Relaxed surfaces of Sc3O (P63/mcm)

Miller indices refer to the conventional cell with roughly a = 5.6 Å, c = 5.3 Å. A slab's termination, or an adsorbate's site, needn't be the most stable one. Unless it was free, the lattice is the bulk crystal's, which may come from another functional.

A (11-21) slab (20 O and 60 Sc atoms), relaxed in r2SCAN:
80
Lattice="7.7531 0 0 -3.1948 15.1736 0 0 0 27.3588" pbc="T T F"
Sc 4.285 2.76 8.523
Sc 2.828 10.301 8.544
Sc 2.235 0.046 8.595
Sc 6.469 5.437 8.633
O -1.592 7.576 8.637
Sc 4.931 12.852 8.641
O -3.097 15.087 8.585
Sc 0.655 7.761 8.663
Sc -0.073 2.11 8.925
Sc 2.522 14.793 8.927
Sc 1.777 4.867 9.022
Sc 4.014 7.334 8.976
Sc -1.768 9.695 8.983
Sc 0.258 12.344 9.029
O 5.757 1.612 9.112
O 0.209 6.127 9.999
O -1.32 13.639 9.974
Sc 2.305 2.415 10.975
Sc 4.245 4.835 10.972
Sc -1.352 7.383 10.994
Sc 0.745 9.985 11.015
Sc 2.714 12.379 11.005
Sc -2.833 14.873 10.994
O 2.027 4.644 11.204
O 0.479 12.194 11.209
Sc 5.428 1.893 11.328
Sc -0.165 4.443 11.377
Sc 1.792 6.845 11.392
Sc -1.73 11.973 11.384
Sc 0.22 14.387 11.363
Sc 3.857 9.448 11.458
O 3.869 3.15 12.414
O 2.292 10.725 12.466
Sc 2.322 4.386 13.368
Sc 0.739 12.003 13.39
Sc 0.131 1.838 13.468
Sc 2.782 14.664 13.474
O 5.699 1.667 13.614
Sc 4.372 7.068 13.561
Sc -1.455 9.444 13.566
O 4.106 9.25 13.745
Sc 3.507 1.473 13.793
Sc 5.433 3.848 13.797
Sc 1.921 9.079 13.891
Sc 3.828 11.426 13.885
Sc -0.27 6.531 13.991
Sc -1.882 14.087 13.969
O 7.513 0.192 14.893
O 5.936 7.767 14.945
Sc 5.948 1.468 15.901
Sc 0.26 4.072 15.967
Sc 2.217 6.473 15.982
Sc 4.377 9.024 16.031
Sc -1.363 11.703 15.996
Sc 0.587 14.117 15.975
O -1.622 13.896 16.15
O 0.025 6.272 16.155
Sc 1.307 0.932 16.344
Sc 3.404 3.534 16.364
Sc 5.56 6.081 16.387
Sc -0.253 8.502 16.383
Sc 1.691 11.217 16.365
Sc 3.896 13.711 16.354
O 1.843 4.789 17.36
O 0.177 12.451 17.385
O 4.048 9.305 18.247
Sc 0.275 6.049 18.337
Sc -1.401 13.746 18.33
Sc 3.82 1.222 18.376
Sc 5.792 3.582 18.382
Sc 2.125 8.806 18.434
Sc 4.088 11.297 18.431
Sc 1.397 3.155 18.696
O 3.644 3.34 18.722
Sc 3.336 5.479 18.726
Sc 1.679 13.238 18.718
Sc 6.977 0.615 18.815
Sc 5.52 8.156 18.836
Sc -0.184 10.87 18.764
O 1.954 11.003 18.774

A (11-22) slab (12 O and 36 Sc atoms), relaxed in r2SCAN:
48
Lattice="7.7531 0 0 0 9.77 0 0 0 25.2863" pbc="T T F"
Sc 0.204 0 7.649
Sc 0.552 3.384 7.681
O 2.085 4.885 7.673
Sc 0.552 6.386 7.681
Sc 3.872 0 8.01
O 5.888 0 7.959
Sc 3.605 3.374 8.243
Sc 3.605 6.396 8.243
Sc 6.197 1.549 9.483
Sc 6.197 8.221 9.483
Sc 6.16 4.885 9.556
O 3.874 4.885 9.722
O 0.024 0 9.768
Sc 1.584 1.555 10
Sc 1.584 8.215 10
Sc 1.617 4.885 10.076
Sc 4.14 3.343 11.323
Sc 4.14 6.427 11.323
Sc 4.05 0 11.391
O 1.869 0 11.619
O 5.67 4.885 11.714
Sc 7.409 0 11.922
Sc 7.253 3.337 12.082
Sc 7.253 6.433 12.082
Sc 2.098 1.548 13.204
Sc 2.098 8.222 13.204
Sc 1.941 4.885 13.364
O 3.681 0 13.573
O 7.482 4.885 13.667
Sc 5.301 4.885 13.895
Sc 5.211 1.542 13.963
Sc 5.211 8.228 13.963
Sc 7.734 0 15.21
Sc 0.014 3.33 15.287
Sc 0.014 6.44 15.287
O 1.574 4.885 15.519
O 5.476 0 15.564
Sc 3.191 0 15.73
Sc 3.154 3.336 15.803
Sc 3.154 6.434 15.803
Sc 5.745 1.511 17.043
Sc 5.745 8.259 17.043
O 3.462 4.885 17.327
Sc 5.479 4.885 17.276
O 7.265 0 17.614
Sc 1.045 1.501 17.605
Sc 1.393 4.885 17.637
Sc 1.045 8.269 17.605

A (10-10) slab (6 O and 18 Sc atoms), relaxed in r2SCAN with the first 8 atoms held:
24
Lattice="5.3192 0 0 0 5.6407 0 0 0 28.0107" pbc="T T F"
Sc 1.33 1.037 12.335
O 0 2.82 12.335
O 2.66 2.82 12.335
Sc 3.989 4.604 12.335
Sc 3.989 1.929 13.879
Sc 1.33 3.712 13.879
Sc 1.33 0.892 15.676
Sc 3.989 4.749 15.676
Sc 3.989 1.497 7.335
Sc 1.33 4.144 7.335
O 0 0 7.65
O 2.66 0 7.65
Sc 1.33 1.031 8.935
Sc 3.989 4.609 8.935
Sc 3.989 1.914 10.805
Sc 1.33 3.726 10.805
O 0 0 17.183
O 2.66 0 17.183
Sc 3.989 1.753 17.274
Sc 1.33 3.888 17.274
Sc 1.33 0.951 18.785
Sc 3.989 4.689 18.785
Sc 3.989 1.682 20.532
Sc 1.33 3.958 20.532

A (11-21) slab (10 O and 30 Sc atoms), relaxed in r2SCAN with the first 15 atoms held:
40
Lattice="7.7531 0 0 1.5974 7.5868 0 0 0 26.4063" pbc="T T F"
Sc 5.859 2.765 11.023
Sc 3.913 5.164 11.023
O 3.649 2.961 11.188
Sc 3.386 0.758 11.352
Sc 1.44 3.157 11.352
Sc 7.035 5.708 11.481
O 5.474 4.441 12.434
Sc 3.913 3.175 13.386
Sc 5.965 0.538 13.515
Sc 1.755 5.726 13.515
O 7.299 5.922 13.679
Sc 7.035 3.719 13.844
Sc 5.089 6.118 13.844
Sc 1.334 1.082 13.973
O 9.123 7.402 14.925
O 7.342 5.957 7.935
Sc 5.908 4.793 8.459
O 0.054 0.044 8.706
Sc 8.073 2.187 8.654
Sc 3.804 7.449 8.654
Sc 5.634 0.185 8.848
Sc 1.341 5.475 8.848
Sc 3.378 2.741 9.008
O 1.826 1.481 10.003
Sc 0.248 0.201 10.972
Sc 7.551 6.126 15.928
Sc 3.804 1.086 16.001
Sc 1.847 3.499 16.001
O 1.603 1.301 16.161
Sc 7.129 1.481 16.375
Sc 4.982 4.042 16.393
Sc 2.918 6.67 16.375
O 3.422 2.776 17.376
Sc 1.824 1.48 18.337
Sc 7.356 3.986 18.401
Sc 5.416 6.377 18.401
Sc 4.919 2.034 18.727
O 5.224 4.238 18.733
Sc 3.004 4.394 18.727
Sc 8.585 6.966 18.829

A (21-32) slab (28 O and 84 Sc atoms), relaxed in r2SCAN:
112
Lattice="12.4725 0 0 -0.5651 15.4959 0 0 0 25.5169" pbc="T T F"
O -0.226 15.023 7.701
Sc 11.986 13.119 7.792
Sc 2.118 0.399 7.858
Sc -0.113 5.479 7.965
Sc 1.99 8.021 7.959
Sc 4.213 13.837 8.239
Sc 4.582 6.123 8.294
Sc 2.195 11.15 8.41
Sc 2.523 3.549 8.456
Sc 5.258 1.761 8.757
O 7.424 2.008 8.837
Sc 4.916 9.323 8.821
Sc 6.818 11.799 8.833
Sc 7.125 4.23 8.912
O 7.079 9.623 8.878
O 1.182 1.821 9.039
O 0.916 9.492 8.998
O 5.159 15.338 9.093
Sc 7.165 15.34 9.222
Sc 9.507 2.437 9.254
Sc 7.34 7.521 9.325
Sc 9.216 10.024 9.266
Sc 12.121 0.361 9.463
Sc 11.958 8.082 9.719
Sc 9.538 13.131 9.822
Sc 9.845 5.509 9.886
Sc 0.1 3.412 10.243
Sc -0.198 11.123 10.238
Sc 1.702 13.611 10.245
Sc 1.979 5.916 10.301
O 8.199 11.493 10.434
O 8.509 3.823 10.513
O 1.97 11.415 10.521
O 2.282 3.697 10.583
Sc 4.159 11.791 10.727
Sc 2.48 1.509 10.753
Sc 4.468 4.06 10.814
Sc 2.24 9.24 10.798
Sc 6.814 9.886 11.242
Sc 4.49 14.935 11.171
Sc 7.175 2.22 11.266
Sc 4.765 7.195 11.317
Sc 9.666 0.106 11.705
Sc 7.178 13.018 11.693
Sc 7.469 5.298 11.802
Sc 9.38 7.859 11.831
O 3.106 13.321 11.979
O 9.352 13.364 11.965
O 3.398 5.572 12.085
O 9.635 5.636 12.081
Sc 9.876 3.45 12.213
Sc 9.608 11.15 12.158
Sc 11.524 13.755 12.171
Sc 11.79 5.999 12.3
Sc 2.049 3.963 12.714
Sc 1.731 11.737 12.674
Sc 12.409 1.359 12.803
Sc -0.31 9.081 12.842
Sc 2.104 14.82 13.217
Sc 4.583 1.872 13.304
Sc 2.37 7.063 13.346
Sc 4.285 9.668 13.359
O 4.258 15.182 13.436
O 10.495 15.246 13.432
O 10.787 7.497 13.537
O 4.542 7.455 13.552
Sc 6.99 0.025 13.715
Sc 4.513 12.96 13.686
Sc 4.792 5.217 13.811
Sc 6.716 7.8 13.824
Sc 9.128 13.624 14.2
Sc 7.283 3.103 14.251
Sc 9.403 5.884 14.346
Sc 7.079 10.932 14.275
Sc 9.99 1.262 14.703
Sc 11.653 11.579 14.719
Sc 11.979 3.814 14.764
Sc 9.734 9.027 14.79
O 12.177 1.625 14.933
O 5.95 1.499 15.003
O 11.923 9.403 14.996
O 5.695 9.325 15.082
Sc 11.915 14.903 15.216
Sc 1.886 1.911 15.274
Sc 12.191 7.207 15.272
Sc 1.619 9.695 15.279
Sc 4.049 15.309 15.631
Sc 4.355 7.687 15.695
Sc 1.935 12.737 15.798
Sc 2.338 4.961 16.054
Sc 6.554 13.298 16.192
Sc 4.951 2.886 16.263
Sc 6.728 5.479 16.294
Sc 4.677 10.794 16.251
O 8.734 5.48 16.424
O 0.804 3.501 16.478
O 0.505 11.326 16.519
Sc 7.333 1.092 16.605
O 6.815 11.196 16.639
O 7.034 3.314 16.68
Sc 7.075 9.019 16.684
Sc 8.977 11.496 16.696
Sc 9.201 3.562 16.76
Sc 11.935 1.773 17.061
Sc 11.698 9.669 17.107
Sc 9.311 14.696 17.223
Sc 9.681 6.981 17.278
Sc 11.904 12.797 17.558
Sc 1.534 15.339 17.552
Sc -0.132 4.923 17.659
Sc 1.907 7.7 17.725
O 1.647 5.796 17.816

A (21-31) slab (24 O and 72 Sc atoms), relaxed in r2SCAN:
96
Lattice="11.1241 0 0 3.4938 15.1075 0 0 0 25.3656" pbc="T T F"
Sc 3.866 6.82 7.848
Sc 5.597 14.32 7.842
O 9.861 2.302 7.918
Sc 3.595 3.578 7.996
Sc 5.374 11.097 8.041
Sc 12.309 5.46 8.237
O 1.83 7.546 8.266
Sc 14.062 12.881 8.253
O 3.627 15.018 8.302
Sc 0.679 2.022 8.467
Sc 2.533 9.565 8.597
Sc 9.191 3.93 8.7
Sc 11.037 11.425 8.779
Sc 9.262 0.626 8.886
Sc 10.979 8.158 9.066
O 3.08 5.384 9.222
O 4.857 12.907 9.257
Sc 6.267 2.474 9.462
Sc 8.09 10.044 9.482
Sc 7.877 6.841 9.692
Sc 9.645 14.319 9.684
Sc 3.528 1.077 10.01
O 4.282 3.19 9.994
Sc 5.268 8.653 10.031
O 6.076 10.751 10.043
Sc 5.045 5.291 10.252
Sc 6.79 12.853 10.277
Sc 2.405 7.107 10.52
Sc 4.152 14.672 10.491
Sc 2.262 3.902 10.709
Sc 4.061 11.488 10.759
O 5.56 1.035 10.877
O 7.315 8.602 10.908
Sc 10.551 5.673 11.038
Sc 12.333 13.23 11.095
Sc 12.229 10.065 11.444
Sc 10.48 2.483 11.488
Sc 7.88 4.329 11.652
Sc 9.647 11.884 11.699
Sc 7.585 0.974 11.822
O 8.574 6.436 11.788
O 10.34 14.005 11.771
Sc 9.311 8.507 11.884
Sc 4.946 2.799 12.152
Sc 6.707 10.358 12.172
Sc 8.331 14.721 12.446
Sc 6.583 7.159 12.454
O 9.841 4.266 12.661
O 11.611 11.834 12.705
Sc 1.997 1.378 12.919
Sc 3.745 8.941 12.911
Sc 3.62 5.742 13.193
Sc 5.382 13.301 13.214
Sc 10.372 0.018 13.544
Sc 12.14 7.593 13.481
O 11.111 2.095 13.595
O 12.878 9.664 13.577
Sc 11.805 4.215 13.666
Sc 13.572 11.771 13.714
Sc 9.223 6.034 13.921
Sc 10.971 13.616 13.878
Sc 9.119 2.87 14.27
Sc 10.9 10.427 14.327
O 3.013 7.498 14.458
O 4.768 15.065 14.488
Sc 6.267 4.612 14.606
Sc 8.065 12.198 14.656
Sc 7.922 8.992 14.846
Sc 6.176 1.428 14.875
Sc 3.537 3.247 15.088
Sc 5.283 10.809 15.114
O 4.251 5.349 15.323
Sc 5.059 7.447 15.335
O 6.046 12.91 15.372
Sc 6.8 15.023 15.356
Sc 0.682 1.781 15.681
Sc 2.45 9.259 15.674
Sc 2.237 6.056 15.884
Sc 4.06 13.626 15.904
O 5.471 3.192 16.109
O 7.248 10.716 16.143
Sc 10.472 7.942 16.3
Sc 8.696 0.366 16.48
Sc 10.414 4.674 16.586
Sc 12.261 12.169 16.666
Sc 7.795 6.535 16.769
Sc 9.648 14.078 16.899
O 6.701 1.082 17.064
Sc 7.39 3.219 17.113
O 8.497 8.554 17.1
Sc 9.143 10.64 17.128
Sc 4.953 5.002 17.325
Sc 6.733 12.522 17.37
O 11.59 13.797 17.448
Sc 4.731 1.779 17.524
Sc 6.462 9.279 17.518

A (21-31) slab (12 O and 36 Sc atoms), relaxed in r2SCAN with the first 18 atoms held:
48
Lattice="7.7531 0 0 -2.5065 10.8381 0 0 0 25.1602" pbc="T T F"
Sc 3.386 1.349 10.733
O 5.474 5.182 10.939
Sc -0.191 9.015 11.144
Sc 2.931 9.65 11.465
Sc 1.755 6.681 11.695
O -0.455 6.909 11.811
Sc 5.089 7.137 11.926
Sc 3.913 4.168 12.157
Sc -0.718 4.803 12.477
O 1.37 8.636 12.683
Sc 5.965 1.631 12.888
Sc 1.334 2.266 13.209
Sc 5.404 10.135 13.44
O 3.195 10.364 13.555
Sc 0.985 10.592 13.67
Sc -0.191 7.623 13.901
Sc 2.931 8.258 14.222
O -0.227 1.253 14.427
Sc 0.258 2.274 7.835
Sc 3.471 2.723 8.013
O 3.263 9.081 7.963
Sc -0.326 10.795 8.247
O 0.034 0.147 8.311
Sc 5.626 0.216 8.472
Sc 1.788 8.098 8.715
Sc 5.019 8.861 8.956
O 1.826 1.823 9.235
Sc 3.902 5.583 9.511
Sc -0.7 6.147 9.716
Sc 5.9 3.207 10.019
O 3.674 3.473 10.013
Sc 1.442 3.735 10.257
Sc 0.261 0.765 10.484
Sc 1.852 5.084 14.619
Sc 4.981 5.662 14.862
Sc 3.794 2.703 15.109
O 1.585 2.952 15.353
Sc -0.64 3.238 15.358
Sc 5.909 0.253 15.642
Sc 1.329 0.816 15.883
O 3.443 4.642 16.12
Sc 5.414 8.395 16.273
Sc 0.862 9.111 16.576
Sc -0.348 6.137 16.781
O 5.256 6.359 17.076
Sc 2.993 6.526 17.099
Sc 1.798 3.734 17.337
Sc 4.99 4.255 17.532

A (11-20) slab (8 O and 24 Sc atoms), relaxed in r2SCAN:
32
Lattice="5.3192 0 0 0 9.77 0 0 0 26.1814" pbc="T T F"
O 2.849 0 7.986
Sc 3.938 1.604 8.333
Sc 3.938 8.166 8.333
Sc 3.973 4.885 8.522
Sc 1.284 0 9.23
Sc 1.316 3.327 9.465
Sc 1.316 6.443 9.465
O 2.654 4.885 10.265
O 5.315 4.885 10.277
Sc 3.986 3.311 11.122
Sc 3.986 6.459 11.122
Sc 3.991 0 11.269
Sc 1.329 4.885 12.079
Sc 1.329 1.53 12.19
Sc 1.329 8.24 12.19
O 2.657 0 13.09
O 5.317 0 13.091
Sc 3.989 1.53 13.991
Sc 3.989 8.24 13.991
Sc 3.988 4.885 14.102
Sc 1.331 0 14.913
Sc 1.326 3.311 15.059
Sc 1.326 6.459 15.059
O 2.656 4.885 15.905
O 5.314 4.885 15.916
Sc 3.976 3.327 16.717
Sc 3.976 6.443 16.717
Sc 3.943 0 16.952
Sc 1.313 4.885 17.66
Sc 1.278 1.604 17.849
Sc 1.278 8.166 17.849
O 0.19 0 18.196

A (10-12) slab (20 O and 60 Sc atoms), relaxed in r2SCAN:
80
Lattice="11.1241 0 0 0 11.2814 0 0 0 26.5791" pbc="T T F"
Sc 5.116 1.086 7.676
Sc 10.684 1.742 7.675
Sc 9.31 4.886 8.232
Sc 3.748 9.213 8.229
Sc 3.515 3.547 8.393
Sc 9.061 10.57 8.387
O 11.099 11.232 8.545
O 5.554 2.876 8.551
O 5.504 8.527 8.749
O 11.066 5.566 8.763
Sc 2.152 0.807 9.088
Sc 7.703 2.035 9.079
Sc 1.831 6.414 9.064
Sc 7.395 7.678 9.059
Sc 0.669 9.54 9.735
Sc 6.236 4.57 9.76
Sc 0.619 3.806 9.897
Sc 6.177 10.291 9.876
Sc 10.418 0.913 10.563
Sc 4.854 1.913 10.565
Sc 10.4 6.584 10.578
Sc 4.842 7.514 10.569
O 6.845 2.842 10.941
O 1.283 11.26 10.927
O 1.245 5.652 11.001
O 6.81 8.447 10.987
Sc 3.243 4.733 11.348
Sc 8.8 9.376 11.336
Sc 8.83 3.75 11.385
Sc 3.269 10.343 11.368
Sc 7.495 1.049 12.112
Sc 1.932 1.766 12.136
Sc 7.463 6.682 12.096
Sc 1.905 7.424 12.079
Sc 0.556 10.379 12.816
Sc 6.107 3.72 12.861
Sc 0.532 4.78 12.894
Sc 6.106 9.326 12.854
O 8.105 2.82 13.29
O 2.55 5.678 13.295
O 8.105 8.461 13.29
O 2.536 11.244 13.284
Sc 4.555 0.861 13.685
Sc 10.104 1.92 13.718
Sc 10.105 7.596 13.725
Sc 4.531 6.543 13.763
Sc 3.155 3.874 14.443
Sc 8.716 4.592 14.467
Sc 3.182 9.499 14.501
Sc 8.747 10.24 14.484
Sc 1.844 0.908 15.232
Sc 7.381 1.891 15.195
Sc 1.818 6.579 15.212
Sc 7.411 7.547 15.243
O 9.366 2.799 15.638
O 9.401 8.475 15.592
O 3.842 11.27 15.578
O 3.804 5.663 15.652
Sc 0.233 3.728 16.014
Sc 5.793 4.728 16.016
Sc 0.245 9.408 16.01
Sc 5.811 10.338 16.001
Sc 4.467 1.835 16.682
Sc 10.034 6.631 16.703
Sc 9.975 1.071 16.819
Sc 4.418 7.382 16.845
Sc 8.508 3.606 17.501
Sc 2.934 4.834 17.491
Sc 8.816 9.244 17.52
Sc 3.256 10.509 17.516
O 5.145 0.074 17.816
O 10.707 8.396 17.83
O 10.657 2.765 18.028
O 5.112 5.69 18.034
Sc 1.571 2.094 18.186
Sc 7.15 6.352 18.192
Sc 6.901 0.755 18.347
Sc 1.339 7.709 18.35
Sc 5.527 3.898 18.904
Sc 11.095 4.555 18.903

A (0001) slab (12 O and 36 Sc atoms), relaxed in r2SCAN:
48
Lattice="5.6407 0 0 0 9.77 0 0 0 30.8575" pbc="T T F"
O 0.015 0 7.604
Sc 0.886 1.488 8.674
Sc 0.886 8.282 8.674
Sc 3.982 0 8.755
Sc 0.958 4.885 8.818
Sc 3.711 3.323 8.914
Sc 3.711 6.447 8.914
O 0.069 0 10.148
O 2.746 4.885 10.085
Sc 1.811 0 11.415
Sc 4.772 1.556 11.398
Sc 4.772 8.214 11.398
Sc 1.908 3.346 11.459
Sc 4.587 4.885 11.455
Sc 1.908 6.424 11.459
O 0.019 0 12.767
O 2.804 4.885 12.77
Sc 3.873 0 14.086
Sc 0.895 1.543 14.101
Sc 3.706 3.336 14.105
Sc 1.025 4.885 14.119
Sc 3.706 6.434 14.105
Sc 0.895 8.227 14.101
O 0.003 0 15.427
O 2.818 4.885 15.43
Sc 1.795 0 16.738
Sc 4.756 1.549 16.752
Sc 1.925 3.342 16.756
Sc 4.588 4.885 16.771
Sc 1.925 6.428 16.756
Sc 4.756 8.221 16.752
O 0.017 0 18.088
O 2.802 4.885 18.091
Sc 3.874 0 19.403
Sc 0.912 1.539 19.398
Sc 1.009 4.885 19.442
Sc 0.912 8.231 19.398
Sc 3.689 3.329 19.459
Sc 3.689 6.441 19.459
O 2.751 4.885 20.71
O 0.074 0 20.773
Sc 4.75 1.562 21.944
Sc 4.75 8.208 21.944
Sc 1.862 0 22.039
Sc 4.479 4.885 22.102
Sc 1.935 3.397 22.184
Sc 1.935 6.373 22.184
O 2.805 4.885 23.253

A (10-10) slab (6 O and 18 Sc atoms), relaxed in r2SCAN:
24
Lattice="5.3192 0 0 0 5.6407 0 0 0 27.7585" pbc="T T F"
Sc 1.33 1.024 7.499
Sc 3.989 4.616 7.499
O 0 0 8.896
O 2.66 0 8.896
Sc 3.989 1.793 9.045
Sc 1.33 3.847 9.045
Sc 1.33 0.917 10.521
Sc 3.989 4.723 10.521
Sc 3.989 1.909 12.33
Sc 1.33 3.731 12.33
Sc 1.33 1.053 13.879
O 0 2.82 13.879
O 2.66 2.82 13.879
Sc 3.989 4.588 13.879
Sc 3.989 1.909 15.429
Sc 1.33 3.731 15.429
Sc 1.33 0.917 17.237
Sc 3.989 4.723 17.237
Sc 3.989 1.793 18.713
Sc 1.33 3.847 18.713
O 0 0 18.862
O 2.66 0 18.862
Sc 1.33 1.024 20.259
Sc 3.989 4.616 20.259
